Relaxed point defects in Zn2GaPN4 (I-4)

Each is one defect in a periodic cell, named by the atoms that it adds and removes. Nearby atoms may have rearranged, and its site needn't be the most stable one. Unless it was free, the lattice is the bulk crystal's, which may come from another functional.

Cu in place of one Zn atom (CuGa20N80P20Zn39, atomic moments summing to 0.9 μB), relaxed in r2SCAN:
160
Lattice="8.9427 4.4714 -8.479 -4.4714 8.9427 -8.479 8.9427 4.4714 8.479" pbc="T T T"
N 3.215 12.49 -13.868
Zn 2.227 11.175 -12.712
Zn 6.708 11.177 -12.716
N 3.557 10.192 -11.559
N 8.03 10.19 -11.556
N 5.383 12.174 -11.57
N 8.027 14.665 -11.568
Zn 2.235 8.941 -10.599
Zn 6.71 8.943 -10.59
P 4.471 11.186 -10.604
P 8.943 11.178 -10.595
Zn 6.705 13.417 -10.605
N 3.484 7.62 -9.637
N 7.957 7.621 -9.626
N 0.989 10.266 -9.637
N 5.459 10.273 -9.643
N 3.482 12.097 -9.641
N 7.955 12.099 -9.641
N 9.929 14.735 -9.638
Zn 8.937 4.479 -8.457
Ga 6.717 6.709 -8.457
Zn 0.009 8.937 -8.485
Zn 4.466 8.95 -8.49
Zn 8.943 8.934 -8.456
Ga 2.236 11.182 -8.48
Ga 6.706 11.189 -8.487
Zn 8.944 13.415 -8.477
Ga 11.178 15.647 -8.476
N 3.148 5.456 -7.32
N 7.617 5.456 -7.281
N -3.143 7.946 -7.329
N 1.326 7.953 -7.321
N 5.781 7.964 -7.328
N 10.268 7.96 -7.281
N -1.309 9.923 -7.328
N 3.149 9.934 -7.321
N 7.614 9.943 -7.328
N 5.79 12.43 -7.323
N 10.266 12.428 -7.32
N 7.619 14.402 -7.322
N 12.094 14.401 -7.319
Zn 0.007 6.702 -6.359
Zn 4.467 6.708 -6.359
Cu 8.943 6.707 -6.356
P -2.225 8.933 -6.374
P 2.237 8.944 -6.359
P 6.695 8.955 -6.373
Zn 4.468 11.187 -6.359
Zn 8.944 11.181 -6.359
P 6.705 13.415 -6.359
P 11.179 13.415 -6.357
Zn 8.939 15.646 -6.357
Zn 13.416 15.65 -6.357
P 6.696 4.463 -6.343
P 11.189 8.953 -6.344
N 1.249 5.382 -5.394
N 5.708 5.381 -5.389
N 10.195 5.381 -5.435
N -1.244 8.025 -5.399
N 3.223 8.03 -5.396
N 7.691 8.035 -5.436
N 12.177 8.036 -5.39
N 1.249 9.857 -5.397
N 5.715 9.862 -5.398
N 10.198 9.868 -5.391
N 3.223 12.505 -5.396
N 7.692 12.501 -5.399
N 12.169 12.503 -5.395
N 10.188 14.326 -5.397
N 14.664 14.327 -5.397
Ga 8.941 4.482 -4.26
Zn 6.718 6.714 -4.261
Zn 11.169 6.705 -4.26
Ga 8.944 8.935 -4.26
Ga 0.002 4.469 -4.234
Ga 4.461 4.47 -4.233
Zn 2.236 6.707 -4.239
Ga 0.002 8.941 -4.241
Ga 4.468 8.945 -4.238
Ga 13.424 8.946 -4.235
Zn 2.236 11.181 -4.241
Zn 6.705 11.181 -4.237
Zn 11.184 11.182 -4.233
Ga 8.939 13.413 -4.238
Ga 13.416 13.416 -4.235
N 0.915 3.222 -3.074
N 5.378 3.224 -3.076
N 3.553 5.72 -3.077
N 8.03 5.723 -3.091
N 0.916 7.692 -3.08
N 5.388 7.693 -3.089
N 9.858 7.695 -3.09
N 14.333 7.695 -3.078
N 3.555 10.194 -3.079
N 8.031 10.185 -3.091
N 12.509 10.192 -3.077
N 5.383 12.168 -3.078
N 9.856 12.166 -3.082
N 14.333 12.168 -3.075
N 8.025 14.661 -3.076
P 0 2.236 -2.11
P 4.465 2.236 -2.113
Zn 2.233 4.473 -2.112
Zn 6.709 4.475 -2.128
P 4.473 6.708 -2.122
P 8.944 6.709 -2.127
P 13.414 6.707 -2.122
Zn 2.235 8.941 -2.119
Zn 6.708 8.941 -2.127
Zn 11.18 8.942 -2.126
Zn 15.655 8.943 -2.114
P 4.47 11.18 -2.116
P 8.943 11.174 -2.125
P 13.421 11.178 -2.114
Zn 6.702 13.416 -2.113
N 5.46 5.793 -1.162
N 9.93 5.795 -1.163
N 3.486 7.622 -1.16
N 7.956 7.621 -1.164
N 12.425 7.621 -1.16
N 5.46 10.262 -1.162
N 9.933 10.262 -1.163
N 7.956 12.088 -1.163
N 0.985 1.323 -1.145
N 3.477 3.149 -1.147
N 0.985 5.792 -1.149
N 14.41 10.266 -1.148
N 3.485 12.094 -1.149
Ga 2.227 2.236 0.022
Zn 4.472 4.473 0.002
Zn 8.942 4.475 -0.004
Ga 2.238 6.71 0.001
Ga 6.708 6.707 -0.005
Ga 11.176 6.707 -0.002
Zn 4.473 8.943 -0.002
Zn 8.945 8.941 -0.006
Zn 13.413 8.942 0.002
Ga 6.711 11.172 -0.007
Ga 11.18 11.175 -0.002
N 5.795 3.487 1.16
N 3.153 5.463 1.16
N 7.622 5.461 1.156
N 5.797 7.956 1.156
N 10.263 7.954 1.158
N 14.732 7.953 1.16
N 7.626 9.928 1.158
Zn 4.474 2.237 2.121
P 6.708 4.476 2.12
Zn 4.475 6.713 2.121
Zn 8.942 6.706 2.121
P 6.71 8.943 2.12
P 11.177 8.94 2.121
N 5.722 5.391 3.082
N 10.189 5.385 3.082
N 7.698 8.029 3.083
N 12.163 8.025 3.082
Ga 8.942 4.474 4.243
Zn 6.711 6.709 4.244
Zn 11.175 6.704 4.241
N 8.031 5.721 5.404

Si in place of one N atom (Ga10N39P10SiZn20, charge -1), loosely relaxed in r2SCAN:
80
Lattice="-4.4714 0 8.479 -8.9427 4.4714 0 -6.707 -6.707 -4.2395" pbc="T T T"
N -9.884 -3.253 -3.094
N -12.534 -1.294 -3.071
N -7.978 -5.667 -3.049
P -8.988 -2.235 -2.164
Zn -11.179 -0.005 -2.193
Zn -11.171 -4.503 -2.124
P -13.427 -2.309 -2.134
Zn -6.675 -4.424 -2.025
N -5.45 -1.217 -1.278
N -12.371 1.357 -1.259
N -12.413 -3.19 -1.163
N -8.023 -3.117 -1.195
N -14.408 -1.411 -1.194
N -9.969 -1.314 -1.198
N -9.906 -5.773 -1.146
Zn -13.215 -0.166 -0.187
Ga -6.793 -2.078 -0.126
Zn -13.416 -4.465 0.022
Zn -8.887 -4.464 0.026
Ga -11.137 -2.284 -0.005
Ga -15.642 -2.223 0.042
Zn -9 0.026 -0.029
Zn -4.471 -0.02 -0.01
Ga -11.21 2.238 -0.005
Ga -6.724 2.182 -0.026
Zn -8.968 4.447 0.019
Si -5.549 -3.422 1.059
N -3.084 -0.914 1.148
N -5.787 0.983 1.145
N -7.622 3.426 1.126
N -12.095 -5.44 1.181
N -14.721 -3.471 1.186
N -10.237 -3.513 1.176
N -16.651 -1.087 1.234
N -12.008 -1.055 1.177
N -7.683 -0.896 1.16
N -10.288 1 1.158
P -11.175 -4.469 2.142
Zn -8.895 -2.26 2.13
Zn -13.416 -2.205 2.136
P -11.146 -0.022 2.135
P -6.727 0.043 2.124
P -2.19 0.047 2.128
Zn -8.971 2.242 2.117
Zn -17.944 -2.29 2.163
Zn -4.317 -2.058 2.244
P -15.746 -0.118 2.252
N -10.229 -5.408 3.113
N -16.657 -3.604 3.082
N -12.158 -3.543 3.088
N -10.142 -0.933 3.083
N -5.746 -0.82 3.133
N -7.707 0.971 3.08
N -10.175 3.581 3.092
N -7.777 -3.619 3.186
N -14.714 -1.023 3.202
N -12.081 0.874 3.152
Ga -13.394 -4.469 4.241
Zn -11.172 -2.222 4.237
Zn -6.706 -2.236 4.188
Ga -13.429 -0.001 4.206
Ga -8.93 0.023 4.226
Ga -9.018 -4.507 4.306
Zn -15.709 -2.319 4.28
Ga -4.469 0.053 4.259
Zn -11.155 2.263 4.251
N -8.011 -1.228 5.347
N -9.879 -3.207 5.418
N -12.531 -1.256 5.368
N -14.33 1.256 5.359
N -9.83 1.275 5.379
N -12.521 3.224 5.381
P -8.934 -2.197 6.317
Zn -11.203 0.032 6.266
Zn -6.708 -0.007 6.346
P -13.435 2.232 6.334
P -8.928 2.233 6.366
N -12.447 1.304 7.281
N -7.937 1.321 7.325
N -14.407 3.142 7.312

Si in place of one N atom (Ga10N39P10SiZn20, charge +1, atomic moments summing to 1.3 μB), relaxed in r2SCAN:
80
Lattice="-4.4714 0 8.479 -8.9427 4.4714 0 -6.707 -6.707 -4.2395" pbc="T T T"
N -7.982 -5.675 -3.063
N -9.87 -3.259 -3.068
N -12.528 -1.276 -3.056
Zn -11.157 -0.013 -2.18
Zn -11.179 -4.502 -2.11
Zn -6.698 -4.441 -2.078
P -13.432 -2.291 -2.125
P -8.975 -2.242 -2.141
N -5.435 -1.207 -1.273
N -12.431 -3.182 -1.157
N -7.985 -3.129 -1.166
N -14.418 -1.368 -1.168
N -9.957 -1.328 -1.17
N -12.39 1.373 -1.227
N -9.906 -5.78 -1.146
Zn -13.153 -0.164 -0.266
Ga -6.786 -2.007 -0.197
Zn -8.917 -4.464 0.028
Ga -15.652 -2.251 0.029
Ga -11.159 -2.29 -0.003
Zn -8.993 0.015 -0.015
Zn -4.454 0.015 -0.02
Ga -6.723 2.197 -0.014
Ga -11.179 2.26 -0.015
Zn -8.958 4.455 0.005
Si -5.557 -3.405 1.104
N -3.085 -0.912 1.132
N -5.787 0.973 1.145
N -7.629 3.446 1.143
N -14.727 -3.48 1.172
N -10.248 -3.497 1.179
N -16.621 -1.063 1.217
N -12.075 -1.024 1.162
N -7.653 -0.958 1.163
N -10.294 0.999 1.152
P -11.18 -4.472 2.138
Zn -13.419 -2.253 2.139
Zn -8.931 -2.257 2.132
P -11.172 -0.008 2.113
P -6.71 0.021 2.116
P -2.188 0.049 2.123
Zn -8.957 2.235 2.116
Zn -17.942 -2.291 2.158
Zn -4.24 -1.99 2.306
P -15.754 -0.16 2.29
N -10.213 -5.404 3.098
N -16.659 -3.594 3.081
N -12.16 -3.55 3.088
N -10.189 -0.912 3.075
N -5.725 -0.88 3.105
N -12.163 0.895 3.101
N -7.697 0.928 3.07
N -10.18 3.569 3.082
N -7.756 -3.615 3.169
N -14.705 -1.037 3.204
Ga -13.401 -4.47 4.239
Zn -11.182 -2.229 4.235
Zn -6.706 -2.244 4.221
Ga -13.433 -0.023 4.247
Ga -8.94 0.015 4.218
Zn -6.717 2.229 4.249
Ga -9.016 -4.505 4.302
Zn -15.708 -2.336 4.307
Ga -4.463 0.048 4.269
Zn -11.156 2.259 4.252
N -8.013 -1.232 5.345
N -9.877 -3.205 5.415
N -12.516 -1.26 5.392
N -14.334 1.246 5.377
N -9.839 1.27 5.368
N -5.389 1.264 5.409
N -12.517 3.211 5.377
P -8.938 -2.19 6.306
Zn -6.709 0.004 6.342
Zn -11.203 0.061 6.267
P -13.429 2.231 6.345
P -8.935 2.235 6.36
N -12.449 1.306 7.302
N -7.938 1.328 7.313
N -14.404 3.153 7.302

Si in place of one N atom (Ga10N39P10SiZn20, charge +3), loosely relaxed in r2SCAN:
80
Lattice="-4.4714 0 8.479 -8.9427 4.4714 0 -6.707 -6.707 -4.2395" pbc="T T T"
N -8.022 -5.683 -3.077
N -9.886 -3.209 -3.099
N -12.526 -1.243 -3.078
Zn -11.153 -0.007 -2.17
Zn -11.222 -4.492 -2.135
Zn -6.765 -4.447 -2.131
P -13.446 -2.261 -2.137
P -8.975 -2.254 -2.097
N -9.986 -5.807 -1.198
N -12.461 -3.148 -1.16
N -14.456 -1.344 -1.166
N -9.966 -1.317 -1.157
N -12.332 1.364 -1.23
N -8.018 -3.181 -1.144
N -5.476 -1.402 -1.072
Zn -13.347 -0.001 -0.451
Zn -4.506 0.043 -0.053
Zn -9.065 -4.487 -0.038
Ga -11.207 -2.254 -0.03
Ga -15.721 -2.23 0.008
Zn -8.916 -0.023 -0.036
Ga -11.133 2.24 0
Ga -6.75 2.229 -0.015
Ga -6.779 -2.361 0.092
N -14.79 -3.475 1.143
N -16.706 -1.021 1.139
N -3.086 -0.917 1.072
N -5.831 0.987 1.141
N -7.646 3.488 1.142
N -10.317 -3.453 1.159
N -7.641 -1.007 1.164
N -12.094 -0.923 1.249
N -10.207 0.978 1.179
P -6.986 -4.289 1.918
Zn -4.537 -1.821 1.922
Si -13.299 0.35 1.856
P -11.208 -4.465 2.121
Zn -13.451 -2.401 2.109
Zn -17.965 -2.252 2.134
Zn -8.962 -2.249 2.111
P -6.758 0.022 2.106
P -2.23 0.038 2.104
Zn -8.933 2.273 2.14
P -10.958 -0.047 2.178
N -14.521 -0.538 2.711
N -10.227 -5.374 3.079
N -16.675 -3.54 3.07
N -12.184 -3.545 3.1
N -7.797 -3.548 3.12
N -10.094 -0.974 3.14
N -5.775 -0.898 3.083
N -12.093 0.77 3.113
N -7.721 0.932 3.078
N -10.22 3.561 3.065
Zn -11.203 -6.69 4.233
Ga -13.435 -4.477 4.244
Zn -6.75 -2.231 4.238
Zn -6.73 2.232 4.236
Zn -11.191 2.276 4.247
Ga -9.012 -4.479 4.262
Zn -15.767 -2.36 4.332
Zn -11.176 -2.268 4.273
Ga -8.901 0.028 4.289
Ga -4.504 0.014 4.25
Ga -13.393 -0.001 4.416
N -9.866 -3.228 5.443
N -12.496 -1.283 5.434
N -8.04 -1.222 5.428
N -9.896 1.245 5.403
N -14.355 1.269 5.383
N -5.416 1.261 5.399
N -12.53 3.218 5.373
P -8.944 -2.218 6.363
Zn -11.157 -0.036 6.417
Zn -6.708 0.01 6.383
P -13.423 2.247 6.358
P -8.98 2.238 6.357
N -12.439 1.311 7.296
N -7.977 1.345 7.311
N -14.394 3.157 7.318

Si in place of one N atom (Ga10N39P10SiZn20, atomic moments summing to 0.6 μB), loosely relaxed in r2SCAN:
80
Lattice="-4.4714 0 8.479 -8.9427 4.4714 0 -6.707 -6.707 -4.2395" pbc="T T T"
N -7.981 -5.671 -3.057
N -9.895 -3.252 -3.092
N -12.533 -1.273 -3.058
P -8.999 -2.238 -2.163
Zn -11.165 0.002 -2.188
Zn -11.181 -4.499 -2.115
Zn -6.696 -4.432 -2.058
P -13.429 -2.283 -2.117
N -5.453 -1.211 -1.282
N -12.426 -3.175 -1.151
N -8.029 -3.132 -1.204
N -14.406 -1.361 -1.154
N -9.973 -1.317 -1.186
N -12.389 1.369 -1.234
N -9.908 -5.778 -1.149
Ga -6.806 -2.077 -0.185
Zn -13.147 -0.147 -0.212
Zn -8.906 -4.466 0.021
Ga -11.15 -2.281 0.005
Ga -15.65 -2.245 0.036
Zn -8.995 0.019 -0.023
Zn -4.469 -0.01 -0.015
Ga -6.726 2.196 -0.013
Ga -11.19 2.251 -0.007
Zn -8.962 4.454 0.011
Si -5.574 -3.373 1.082
N -7.665 -0.929 1.145
N -3.081 -0.914 1.14
N -5.786 0.981 1.145
N -7.628 3.451 1.149
N -14.724 -3.48 1.18
N -10.243 -3.504 1.176
N -16.639 -1.081 1.22
N -12.048 -1.031 1.186
N -10.289 0.998 1.16
P -11.178 -4.473 2.136
Zn -8.904 -2.258 2.122
Zn -13.419 -2.239 2.144
P -11.148 -0.015 2.143
P -6.714 0.021 2.109
P -2.19 0.048 2.125
Zn -8.958 2.233 2.12
Zn -17.944 -2.292 2.159
Zn -4.236 -2.069 2.273
P -15.759 -0.144 2.264
N -10.218 -5.404 3.104
N -16.661 -3.6 3.082
N -12.16 -3.552 3.088
N -10.152 -0.937 3.077
N -5.723 -0.87 3.099
N -7.694 0.938 3.074
N -10.174 3.575 3.085
N -7.761 -3.612 3.17
N -14.711 -1.028 3.195
N -12.085 0.879 3.163
Ga -13.404 -4.47 4.242
Zn -11.18 -2.226 4.236
Zn -6.703 -2.236 4.204
Ga -13.429 -0.007 4.219
Ga -8.931 0.015 4.224
Ga -9.015 -4.499 4.3
Zn -15.718 -2.318 4.287
Ga -4.468 0.043 4.253
Zn -6.714 2.231 4.254
Zn -11.144 2.267 4.265
N -8.008 -1.234 5.348
N -9.88 -3.206 5.416
N -12.534 -1.259 5.374
N -14.332 1.254 5.367
N -9.83 1.267 5.378
N -5.387 1.261 5.41
N -12.52 3.22 5.38
P -8.943 -2.189 6.311
Zn -11.21 0.045 6.267
Zn -6.709 -0.001 6.347
P -13.431 2.234 6.34
P -8.933 2.229 6.366
N -12.448 1.309 7.295
N -7.939 1.32 7.323
N -14.406 3.148 7.309

Si in place of one N atom (Ga10N39P10SiZn20, charge +2, atomic moments summing to 0.7 μB), loosely relaxed in r2SCAN:
80
Lattice="-4.4714 0 8.479 -8.9427 4.4714 0 -6.707 -6.707 -4.2395" pbc="T T T"
N -7.979 -5.678 -3.068
N -9.882 -3.265 -3.071
N -12.53 -1.265 -3.051
Zn -11.15 -0.019 -2.178
Zn -11.184 -4.508 -2.108
Zn -6.708 -4.446 -2.103
P -13.435 -2.282 -2.121
P -8.988 -2.254 -2.145
N -5.435 -1.208 -1.278
N -12.442 -3.179 -1.155
N -7.994 -3.148 -1.177
N -9.964 -1.337 -1.164
N -12.409 1.384 -1.195
N -9.905 -5.787 -1.147
N -14.421 -1.341 -1.15
Ga -6.802 -2.012 -0.255
Zn -13.12 -0.162 -0.293
Zn -8.929 -4.467 0.027
Ga -15.65 -2.262 0.028
Ga -11.175 -2.294 -0.003
Zn -8.992 -0.001 -0.013
Zn -4.447 0.013 -0.021
Ga -6.723 2.198 -0.009
Ga -11.157 2.271 -0.006
Zn -8.953 4.458 -0.001
N -3.075 -0.91 1.129
N -5.785 0.961 1.14
N -14.73 -3.493 1.166
N -10.261 -3.494 1.174
Si -5.562 -3.331 1.153
N -16.608 -1.058 1.205
N -12.12 -0.997 1.169
N -7.634 -1.002 1.153
N -10.289 0.991 1.156
N -7.632 3.456 1.152
P -11.185 -4.48 2.131
Zn -13.429 -2.28 2.146
Zn -8.944 -2.266 2.121
P -11.171 -0.004 2.121
P -6.697 -0.003 2.1
P -2.179 0.05 2.122
Zn -8.942 2.225 2.119
Zn -17.94 -2.299 2.152
Zn -4.16 -1.988 2.341
P -15.753 -0.185 2.293
N -10.205 -5.406 3.084
N -16.661 -3.598 3.075
N -12.165 -3.562 3.084
N -7.739 -3.61 3.146
N -10.196 -0.926 3.067
N -5.71 -0.929 3.08
N -12.153 0.89 3.122
N -7.684 0.892 3.062
N -10.172 3.563 3.079
N -14.702 -1.047 3.201
Ga -13.408 -4.477 4.239
Zn -6.704 -2.256 4.236
Zn -11.194 -2.24 4.231
Ga -8.939 0.002 4.213
Zn -6.722 2.216 4.242
Ga -9.014 -4.504 4.291
Zn -15.719 -2.343 4.31
Ga -13.433 -0.035 4.255
Ga -4.456 0.038 4.268
Zn -11.138 2.261 4.267
N -8.009 -1.244 5.347
N -9.873 -3.206 5.408
N -12.519 -1.27 5.398
N -14.338 1.233 5.386
N -9.835 1.254 5.366
N -5.391 1.253 5.398
N -12.518 3.197 5.376
P -8.943 -2.189 6.299
Zn -6.708 0.004 6.345
Zn -11.208 0.068 6.262
P -13.428 2.223 6.351
P -8.935 2.224 6.36
N -12.45 1.299 7.312
N -7.938 1.32 7.311
N -14.402 3.153 7.3

Fe in place of one Ga atom (FeGa9N40P10Zn20, charge -1, atomic moments summing to 3.7 μB), loosely relaxed in r2SCAN:
80
Lattice="-4.4714 0 8.479 -8.9427 4.4714 0 -6.707 -6.707 -4.2395" pbc="T T T"
Zn -15.641 -2.236 -4.239
N -8.042 -5.731 -3.099
N -9.847 -3.225 -3.085
N -12.462 -1.246 -3.122
Zn -11.173 -4.473 -2.119
Zn -6.712 -4.505 -2.115
P -13.393 -2.214 -2.146
P -8.937 -2.242 -2.121
Zn -11.179 -0.001 -2.126
N -9.933 -5.8 -1.176
N -7.956 -3.159 -1.158
N -12.417 -3.147 -1.174
N -14.365 -1.294 -1.23
N -9.925 -1.324 -1.161
N -5.472 -1.332 -1.165
N -12.429 1.319 -1.164
Zn -8.92 -4.511 0.007
Zn -13.433 -4.439 0.002
Fe -15.644 -2.236 -0.001
Ga -11.18 -2.238 -0.005
Ga -6.713 -2.244 0.002
Zn -13.446 -0.022 -0.013
Zn -8.94 0.001 0
Zn -4.492 -0.014 -0.002
Ga -11.181 2.23 -0.007
Ga -6.698 2.233 0
N -3.18 -0.999 1.126
N -10.262 0.983 1.149
N -7.598 3.487 1.141
N -14.706 -3.521 1.223
N -10.264 -3.486 1.153
N -5.792 -3.474 1.165
N -12.094 -0.986 1.153
N -7.62 -0.987 1.161
N -16.584 -0.95 1.227
N -5.796 0.984 1.162
P -11.176 -4.472 2.119
Zn -17.848 -2.243 2.108
Zn -13.442 -2.227 2.1
Zn -8.947 -2.24 2.122
Zn -4.471 -2.237 2.117
P -15.66 0.021 2.139
P -11.178 0.003 2.112
P -6.709 0.003 2.125
P -2.248 -0.025 2.095
Zn -8.935 2.268 2.131
N -10.219 3.53 3.016
N -10.191 -5.386 3.082
N -16.626 -3.576 3.093
N -12.163 -3.555 3.077
N -7.691 -3.52 3.111
N -14.655 -0.89 3.093
N -10.192 -0.912 3.078
N -5.719 -0.909 3.087
N -12.158 0.916 3.081
N -7.696 0.918 3.082
Ga -13.41 -4.476 4.232
Ga -8.941 -4.467 4.236
Zn -15.628 -2.239 4.217
Zn -11.182 -2.237 4.233
Ga -13.406 0.007 4.24
Ga -8.944 0.004 4.237
Ga -4.46 0.003 4.239
Zn -11.14 2.259 4.23
Zn -6.701 -2.22 4.253
N -9.858 -3.216 5.389
N -12.498 -1.249 5.399
N -8.03 -1.24 5.404
N -9.852 1.239 5.404
N -5.382 1.248 5.393
N -14.318 1.253 5.4
N -12.49 3.221 5.398
P -8.947 -2.237 6.354
Zn -11.176 0.001 6.352
Zn -6.701 0.003 6.366
P -13.403 2.237 6.36
P -8.924 2.217 6.376
N -12.42 1.319 7.323
N -7.955 1.287 7.35
N -14.394 3.147 7.319

Fe in place of one Ga atom (FeGa9N40P10Zn20, charge +1, atomic moments summing to 3.7 μB), loosely relaxed in r2SCAN:
80
Lattice="-4.4714 0 8.479 -8.9427 4.4714 0 -6.707 -6.707 -4.2395" pbc="T T T"
N -8.029 -5.709 -3.097
N -9.852 -3.223 -3.083
N -12.501 -1.248 -3.081
Zn -11.176 -4.471 -2.134
Zn -6.719 -4.478 -2.119
P -13.392 -2.264 -2.142
P -8.938 -2.236 -2.121
Zn -11.175 -0.002 -2.117
N -9.94 -5.788 -1.169
N -12.413 -3.156 -1.163
N -7.956 -3.157 -1.154
N -14.405 -1.38 -1.162
N -9.925 -1.321 -1.161
N -5.461 -1.325 -1.161
N -12.434 1.307 -1.149
Zn -13.401 -4.465 -0.009
Zn -8.948 -4.483 -0.009
Fe -15.647 -2.24 0.018
Ga -11.165 -2.235 -0.004
Ga -6.715 -2.233 0
Zn -13.424 -0.013 0.002
Zn -8.94 0.004 -0.003
Zn -4.478 -0.001 -0.015
Ga -11.174 2.231 -0.007
Ga -6.707 2.221 -0.008
N -12.075 -0.974 1.15
N -3.145 -0.985 1.15
N -7.614 3.473 1.147
N -10.256 -3.491 1.153
N -5.8 -3.5 1.15
N -14.723 -3.446 1.176
N -16.565 -1.024 1.172
N -7.622 -0.986 1.159
N -10.25 1.007 1.17
N -5.789 0.983 1.153
P -11.176 -4.475 2.113
Zn -17.909 -2.258 2.133
Zn -13.379 -2.207 2.132
Zn -8.945 -2.233 2.113
Zn -4.475 -2.236 2.117
P -15.631 -0.004 2.137
P -11.165 0.009 2.121
P -6.705 -0.001 2.117
P -2.254 0.03 2.091
Zn -8.923 2.242 2.123
N -10.193 -5.392 3.079
N -16.638 -3.551 3.088
N -12.157 -3.551 3.07
N -7.701 -3.573 3.071
N -14.646 -0.914 3.091
N -10.186 -0.91 3.084
N -5.721 -0.922 3.075
N -12.157 0.928 3.081
N -7.687 0.918 3.086
N -10.189 3.619 3.077
Ga -13.405 -4.453 4.227
Ga -8.95 -4.477 4.237
Zn -15.638 -2.234 4.244
Zn -11.171 -2.234 4.239
Zn -6.707 -2.239 4.238
Ga -8.935 -0.002 4.239
Ga -4.479 -0.003 4.233
Zn -11.169 2.249 4.24
Ga -13.399 0.006 4.25
N -9.862 -3.24 5.407
N -12.491 -1.252 5.398
N -8.033 -1.262 5.397
N -14.33 1.245 5.394
N -5.388 1.25 5.392
N -9.843 1.268 5.387
N -12.504 3.222 5.387
Zn -6.704 -0.009 6.35
P -8.946 -2.245 6.361
Zn -11.177 -0.001 6.354
P -13.415 2.233 6.352
P -8.953 2.24 6.374
N -12.423 1.318 7.31
N -7.943 1.33 7.308
N -14.403 3.145 7.313
Zn -13.418 4.462 8.472

Fe in place of one Ga atom (FeGa9N40P10Zn20, charge +3, atomic moments summing to 1.9 μB), loosely relaxed in r2SCAN:
80
Lattice="-4.4714 0 8.479 -8.9427 4.4714 0 -6.707 -6.707 -4.2395" pbc="T T T"
N -8.005 -5.689 -3.088
N -9.866 -3.224 -3.071
N -12.547 -1.245 -3.043
Zn -11.179 -4.468 -2.131
Zn -6.74 -4.421 -2.128
P -13.406 -2.3 -2.138
P -8.943 -2.229 -2.116
Zn -11.173 0.003 -2.109
N -9.93 -1.315 -1.162
N -5.442 -1.314 -1.154
N -9.921 -5.788 -1.148
N -12.436 -3.15 -1.138
N -7.958 -3.143 -1.141
N -14.465 -1.406 -1.078
N -12.427 1.309 -1.147
Zn -8.957 -4.459 -0.017
Fe -15.647 -2.237 -0.003
Ga -11.155 -2.225 -0.002
Ga -6.707 -2.214 0.002
Zn -13.395 0.025 0.02
Zn -8.94 0.002 -0.004
Zn -4.459 -0.002 0
Ga -11.159 2.231 -0.009
Ga -6.722 2.214 -0.005
N -10.251 -3.493 1.146
N -5.784 -3.493 1.147
N -14.817 -3.411 1.087
N -16.473 -1.055 1.078
N -12.072 -0.971 1.145
N -7.618 -0.979 1.158
N -3.099 -0.985 1.184
N -10.246 1.009 1.178
N -5.776 0.993 1.16
N -7.647 3.464 1.165
P -11.178 -4.475 2.095
Zn -17.937 -2.271 2.122
Zn -13.358 -2.193 2.132
Zn -8.94 -2.229 2.102
Zn -4.451 -2.225 2.134
P -15.582 0.008 2.141
P -11.159 0.005 2.126
P -6.698 -0.006 2.117
P -2.241 0.071 2.092
Zn -8.908 2.19 2.112
N -7.705 -3.614 3.04
N -10.187 -5.396 3.059
N -16.658 -3.529 3.081
N -12.166 -3.55 3.052
N -14.638 -0.937 3.085
N -10.184 -0.919 3.082
N -5.714 -0.933 3.067
N -12.158 0.923 3.079
N -7.68 0.908 3.093
N -10.13 3.652 3.156
Ga -8.959 -4.479 4.236
Ga -13.41 -4.436 4.225
Zn -11.169 -2.235 4.235
Zn -6.707 -2.249 4.228
Ga -8.933 -0.019 4.236
Ga -4.491 -0.012 4.231
Zn -6.688 2.222 4.226
Zn -15.652 -2.227 4.265
Ga -13.389 -0.002 4.259
Zn -11.192 2.212 4.258
N -9.861 -3.245 5.413
N -12.489 -1.263 5.397
N -8.03 -1.272 5.386
N -14.335 1.237 5.386
N -5.398 1.249 5.384
N -9.855 1.258 5.382
N -12.509 3.216 5.375
Zn -6.712 -0.014 6.341
P -13.422 2.226 6.347
P -8.938 -2.243 6.364
Zn -11.189 -0.019 6.368
P -9.005 2.228 6.382
N -12.425 1.316 7.306
N -7.948 1.364 7.283
N -14.405 3.149 7.304
Zn -4.481 -0.01 8.454
